Relaxed structures from a DFT study of Hf on In's site next to a vacancy of In in InGaZnO4 (P2/m); Ga and Zn ordered in rows, on the In site with 6 O at a mean 2.19 Å and the In site with 6 O at a mean 2.19 Å

They can include metastable forms, forms that only their symmetry keeps from distorting, and reference structures, such as a clean host or a free molecule. Many lattices were held, and may come from another functional. Learned potentials proposed many of the starting structures, and made any amorphous part.

A supercell with the defect (24 Ga, 1 Hf, 22 In, 96 O and 24 Zn atoms, charge -1, net moment 1 μB), relaxed in HSE06:
167
Lattice="-6.6269 -7.6318 8.5523 -6.6422 7.5823 -8.6074 -3.3892 -9.5682 -8.6349" pbc="T T T"
O -9.983 -1.935 -14.912
Ga -8.366 -2.916 -14.723
O -13.349 -5.813 -12.822
O -6.715 -5.786 -12.781
O -8.36 -2.912 -12.781
O -10.011 -0.057 -12.784
O -10.005 -5.729 -12.701
O -11.66 -2.916 -12.678
O -8.304 2.819 -12.661
In -11.69 -4.843 -11.688
In -8.364 -4.823 -11.667
In -10.013 -1.966 -11.666
In -8.336 0.901 -11.654
In -6.691 -1.956 -11.647
O -11.696 -6.753 -10.678
O -6.716 -3.886 -10.663
O -8.364 -1.018 -10.662
O -8.393 -6.76 -10.583
O -10.021 -3.876 -10.558
Ga -14.998 -6.775 -8.668
Zn -11.679 -6.735 -8.707
Zn -5.039 -6.729 -8.683
Zn -6.685 -3.87 -8.667
Zn -8.329 -1.001 -8.663
Ga -13.395 -9.62 -8.629
Zn -10.086 -9.627 -8.561
Ga -8.387 -6.753 -8.64
Ga -10.024 -3.883 -8.614
Ga -5.019 -1 -8.589
Ga -6.678 1.854 -8.587
O -13.387 -7.726 -8.402
O -6.769 -7.719 -8.444
O -8.416 -4.876 -8.448
O -10.05 -1.998 -8.435
O -6.729 3.742 -8.387
O -9.985 -7.672 -8.308
O -11.631 -4.802 -8.319
O -4.967 -4.796 -8.325
O -6.619 -1.925 -8.319
O -8.276 0.938 -8.315
O -13.386 -9.621 -6.461
O -6.748 -9.601 -6.461
O -15.037 -6.771 -6.474
O -8.389 -6.762 -6.474
O -10.029 -3.896 -6.495
O -11.683 -1.032 -6.514
O -5.019 -1.003 -6.491
O -6.682 1.844 -6.466
O -9.97 -9.56 -6.36
O -4.97 -6.679 -6.354
O -3.404 -3.879 -6.449
O -6.614 -3.838 -6.411
O -8.243 -0.957 -6.361
O -9.923 1.891 -6.377
O -8.357 4.704 -6.433
O -11.597 -6.68 -6.339
O -13.246 -3.829 -6.339
O -4.933 4.765 -6.267
Zn -11.7 -10.56 -6.066
Ga -8.339 -10.528 -6.144
Zn -5.047 -10.515 -6.054
Zn -13.322 -7.679 -6.091
Ga -9.992 -7.661 -6.144
Zn -6.685 -7.667 -6.065
Ga -3.36 -7.642 -6.113
Ga -11.628 -4.796 -6.141
Zn -8.324 -4.817 -6.094
Ga -5.008 -4.792 -6.124
Zn -9.947 -1.943 -6.071
Ga -6.628 -1.937 -6.124
Zn -3.33 -1.939 -6.07
Ga -8.29 0.923 -6.096
Zn -4.982 0.924 -6.071
Zn -6.653 3.778 -6.048
O -6.456 -2.022 -4.277
O -8.354 -10.523 -4.213
O -9.993 -7.679 -4.218
O -11.643 -4.8 -4.198
O -5.012 -4.802 -4.198
O -10.235 -2.012 -4.164
O -13.238 -1.914 -4.196
O -8.29 1.101 -4.24
O -9.996 -13.399 -4.114
O -11.643 -10.529 -4.089
O -13.287 -7.667 -4.101
O -6.656 -7.647 -4.085
O -8.301 -4.8 -4.128
O -3.26 -1.937 -4.088
O -11.602 0.829 -4.101
O -4.979 0.928 -4.073
In -4.988 -1.027 -3.172
In -6.678 1.893 -3.157
In -11.669 -12.459 -3.107
In -8.346 -12.453 -3.116
In -9.997 -9.578 -3.086
In -6.686 -9.558 -3.076
In -11.642 -6.714 -3.099
In -8.323 -6.684 -3.092
In -5.023 -6.679 -3.064
In -13.286 -3.861 -3.098
In -9.933 -3.811 -3.089
In -6.712 -3.755 -3.082
In -3.355 -3.84 -3.068
Hf -11.518 -1.008 -3.066
In -9.905 1.794 -3.071
In -1.671 -0.973 -3.039
In -3.335 1.875 -3.048
O -11.695 -14.387 -2.119
O -6.722 -11.485 -2.095
O -8.356 -8.612 -2.093
O -10.011 -5.769 -2.107
O -3.367 -5.745 -2.057
O -5.001 -2.889 -2.06
O -8.34 -14.364 -2.006
O -9.991 -11.497 -1.993
O -11.642 -8.625 -1.983
O -5.021 -8.596 -1.954
O -13.292 -5.758 -1.982
O -6.661 -5.735 -1.968
O -11.679 -2.841 -2.046
O -3.353 -0.038 -1.951
O -8.345 -3.119 -1.89
O -1.67 -2.873 -1.935
O -10.253 0.002 -1.869
O -6.506 0.04 -1.936
Ga -10.002 -11.502 -0.05
Zn -6.685 -11.471 -0.112
Zn -8.319 -8.605 -0.108
Zn -9.971 -5.748 -0.132
Zn -3.342 -5.729 -0.065
Zn -11.639 -2.91 -0.057
Ga -8.343 -2.925 -0.051
Zn -4.998 -2.88 -0.091
Ga -5.026 -8.607 -0.008
Ga -6.675 -5.739 -0.04
Ga -1.695 -2.871 0.008
Ga -3.353 -0.029 -0.007
O -10.027 -9.618 0.141
O -11.681 -6.74 0.139
O -9.952 -15.279 0.243
O -8.39 -12.478 0.156
O -5.071 -6.715 0.171
O -6.698 -3.868 0.249
O -8.401 -1.035 0.188
O -1.735 -0.986 0.198
O -6.628 -9.541 0.267
O -8.27 -6.665 0.284
O -9.95 -3.835 0.349
O -3.29 -3.784 0.308
O -4.949 -0.945 0.326
O -11.604 -0.982 0.369
O -8.236 -8.571 2.242
O -6.689 -5.776 2.17
O -8.348 -2.912 2.179
O -9.891 -5.728 2.278
O -4.912 -2.834 2.293
Zn -8.323 -12.418 2.513
Ga -6.622 -9.533 2.461
Ga -8.282 -6.691 2.455
Zn -4.981 -6.683 2.508
Ga -9.943 -3.841 2.455
Zn -6.638 -3.831 2.52
Ga -3.306 -3.816 2.484
O -8.292 -6.704 4.404
In -6.623 -5.745 5.518
O -6.625 -7.694 6.501
Zn -6.637 -7.641 8.495
